Relaxed crystal structures

CaCdSe2 (P63/mmc), relaxed in r2SCAN:
{"group": "P6_3/mmc", "cell": {"a": 4.065, "c": 13.939}, "sites": [["Ca", "2a", 0, 0, 0], ["Cd", "2c", "1/3", "2/3", 0.25], ["Se", "4f", "1/3", "2/3", 0.6262]]}

CaCdSe2 (R-3m), relaxed in r2SCAN:
{"group": "R-3m", "cell": {"a": 4.134, "c": 19.92}, "sites": [["Ca", "3a", 0, 0, 0], ["Cd", "3b", 0, 0, 0.5], ["Se", "6c", 0, 0, 0.2461]]}

CaCdSe2 (P2/m), relaxed in r2SCAN:
{"group": "P2/m", "cell": {"a": 7.419, "b": 4.232, "c": 6.997, "beta": 94.83}, "sites": [["Ca", "1a", 0, 0, 0], ["Ca", "1e", 0.5, 0.5, 0], ["Cd", "2m", 0.7077, 0, 0.4068], ["Se", "2m", 0.3552, 0, 0.2334], ["Se", "2n", 0.8519, 0.5, 0.2424]]}

CaCdSe2 (P3m1), relaxed in r2SCAN:
{"group": "P3m1", "cell": {"a": 4.28, "c": 7.065}, "sites": [["Ca", "1a", 0, 0, 0], ["Cd", "1c", "2/3", "1/3", 0.4494], ["Se", "1b", "1/3", "2/3", 0.2779], ["Se", "1c", "2/3", "1/3", 0.8082]]}

CaCdSe2 (Pnma), relaxed in r2SCAN:
{"group": "Pnma", "cell": {"a": 8.139, "b": 5.897, "c": 9.834}, "sites": [["Ca", "4c", 0.0923, 0.25, 0.1254], ["Cd", "4c", 0.0774, 0.25, 0.6299], ["Se", "4c", 0.4128, 0.25, 0.6309], ["Se", "4c", 0.4391, 0.25, 0.1148]]}

CaSe (P63/mmc), relaxed in r2SCAN:
{"group": "P6_3/mmc", "cell": {"a": 5.005, "c": 5.877}, "sites": [["Ca", "2c", "1/3", "2/3", 0.25], ["Se", "2d", "1/3", "2/3", 0.75]]}

CaCdSe2 (Pmn21), relaxed in r2SCAN:
{"group": "Pmn2_1", "cell": {"a": 4.262, "b": 26.068, "c": 5.989}, "sites": [["Ca", "2a", 0, 0.0394, 0.5], ["Se", "2a", 0, 0.04, 0.0002], ["Ca", "2a", 0, 0.8794, 0.4989], ["Se", "2a", 0, 0.8803, 0.0001], ["Ca", "2a", 0, 0.1977, 0.496], ["Se", "2a", 0, 0.1966, 0.0092], ["Cd", "2a", 0, 0.2917, 0.8665], ["Se", "2a", 0, 0.7177, 0.079], ["Cd", "2a", 0, 0.6312, 0.8589], ["Se", "2a", 0, 0.3753, 0.0979], ["Cd", "2a", 0, 0.4596, 0.8485], ["Se", "2a", 0, 0.5441, 0.091]]}

CaCdSe2 (Pmn21), relaxed in r2SCAN:
{"group": "Pmn2_1", "cell": {"a": 4.271, "b": 86.178, "c": 5.99}, "sites": [["Ca", "2a", 0, 0.9879, 0.5], ["Se", "2a", 0, 0.9879, 0], ["Ca", "2a", 0, 0.0362, 0.5], ["Se", "2a", 0, 0.0362, 0], ["Ca", "2a", 0, 0.9396, 0.5], ["Se", "2a", 0, 0.9397, 0], ["Ca", "2a", 0, 0.0845, 0.5], ["Se", "2a", 0, 0.0845, 0], ["Ca", "2a", 0, 0.8914, 0.5], ["Se", "2a", 0, 0.8914, 0], ["Ca", "2a", 0, 0.1327, 0.5], ["Se", "2a", 0, 0.1328, 0], ["Ca", "2a", 0, 0.8431, 0.5], ["Se", "2a", 0, 0.8431, 0], ["Ca", "2a", 0, 0.1809, 0.4999], ["Se", "2a", 0, 0.181, 0], ["Ca", "2a", 0, 0.7946, 0.4987], ["Se", "2a", 0, 0.7948, -0.0001], ["Ca", "2a", 0, 0.2287, 0.4957], ["Se", "2a", 0, 0.2283, 0.0091], ["Cd", "2a", 0, 0.2571, 0.867], ["Se", "2a", 0, 0.7456, 0.08], ["Cd", "2a", 0, 0.7194, 0.8602], ["Se", "2a", 0, 0.2824, 0.0996], ["Cd", "2a", 0, 0.3077, 0.8484], ["Se", "2a", 0, 0.693, 0.0914], ["Cd", "2a", 0, 0.6672, 0.8516], ["Se", "2a", 0, 0.3331, 0.0934], ["Cd", "2a", 0, 0.3588, 0.8506], ["Se", "2a", 0, 0.6414, 0.0923], ["Cd", "2a", 0, 0.6157, 0.8513], ["Se", "2a", 0, 0.3844, 0.0929], ["Cd", "2a", 0, 0.4101, 0.8509], ["Se", "2a", 0, 0.59, 0.0925], ["Cd", "2a", 0, 0.5643, 0.8511], ["Se", "2a", 0, 0.4358, 0.0927], ["Cd", "2a", 0, 0.4615, 0.8509], ["Se", "2a", 0, 0.5386, 0.0926], ["Cd", "2a", 0, 0.5129, 0.851], ["Se", "2a", 0, 0.4872, 0.0927]]}

CaCdSe2 (P3m1), relaxed in r2SCAN:
{"group": "P3m1", "cell": {"a": 4.268, "c": 42.17}, "sites": [["Se", "1a", 0, 0, 0], ["Ca", "1c", "2/3", "1/3", 0.0345], ["Se", "1b", "1/3", "2/3", 0.0785], ["Ca", "1a", 0, 0, 0.1154], ["Se", "1c", "2/3", "1/3", 0.1591], ["Ca", "1b", "1/3", "2/3", 0.1958], ["Se", "1a", 0, 0, 0.2395], ["Ca", "1c", "2/3", "1/3", 0.2763], ["Se", "1b", "1/3", "2/3", 0.32], ["Ca", "1a", 0, 0, 0.3567], ["Se", "1c", "2/3", "1/3", 0.4005], ["Ca", "1b", "1/3", "2/3", 0.4373], ["Se", "1a", 0, 0, 0.4818], ["Cd", "1c", "2/3", "1/3", 0.5109], ["Se", "1c", "2/3", "1/3", 0.5719], ["Cd", "1a", 0, 0, 0.5965], ["Se", "1a", 0, 0, 0.6579], ["Cd", "1c", "2/3", "1/3", 0.6822], ["Se", "1c", "2/3", "1/3", 0.7436], ["Cd", "1a", 0, 0, 0.7678], ["Se", "1a", 0, 0, 0.8292], ["Cd", "1c", "2/3", "1/3", 0.8534], ["Se", "1c", "2/3", "1/3", 0.9148], ["Cd", "1a", 0, 0, 0.9393]]}

CaCdSe2 (Pnma), relaxed in r2SCAN:
{"group": "Pnma", "cell": {"a": 13.642, "b": 4.091, "c": 7.076}, "sites": [["Ca", "4c", 0.123, 0.25, 0.0907], ["Cd", "4c", 0.3761, 0.25, 0.0834], ["Se", "4c", 0.2468, 0.25, 0.4266], ["Se", "4c", 1.0058, 0.25, 0.7396]]}

CaZnSe2 (Pnma), relaxed in r2SCAN:
{"group": "Pnma", "cell": {"a": 14.749, "b": 4.17, "c": 6.77}, "sites": [["Ca", "4c", 0.1409, 0.25, 0.0299], ["Zn", "4c", 0.4333, 0.25, 0.1196], ["Se", "4c", 0.2941, 0.25, 0.2851], ["Se", "4c", 0.971, 0.25, 0.7354]]}

CaCdSe2 (Pmn21), relaxed in r2SCAN:
{"group": "Pmn2_1", "cell": {"a": 4.268, "b": 43.245, "c": 5.989}, "sites": [["Ca", "2a", 0, 0.024, -0.0001], ["Ca", "2a", 0, 0.1201, 0], ["Ca", "2a", 0, 0.2154, 0.004], ["Ca", "2a", 0, 0.8312, 0.0011], ["Ca", "2a", 0, 0.9277, -0.0001], ["Cd", "2a", 0, 0.2719, 0.6328], ["Cd", "2a", 0, 0.3728, 0.6511], ["Cd", "2a", 0, 0.4748, 0.6485], ["Cd", "2a", 0, 0.5774, 0.648], ["Cd", "2a", 0, 0.6813, 0.6398], ["Se", "2a", 0, 0.0241, 0.5], ["Se", "2a", 0, 0.1203, 0.5], ["Se", "2a", 0, 0.2146, 0.4909], ["Se", "2a", 0, 0.3223, 0.4005], ["Se", "2a", 0, 0.4236, 0.4064], ["Se", "2a", 0, 0.526, 0.407], ["Se", "2a", 0, 0.6287, 0.4084], ["Se", "2a", 0, 0.7336, 0.4201], ["Se", "2a", 0, 0.8316, 0.5001], ["Se", "2a", 0, 0.9278, 0.5]]}
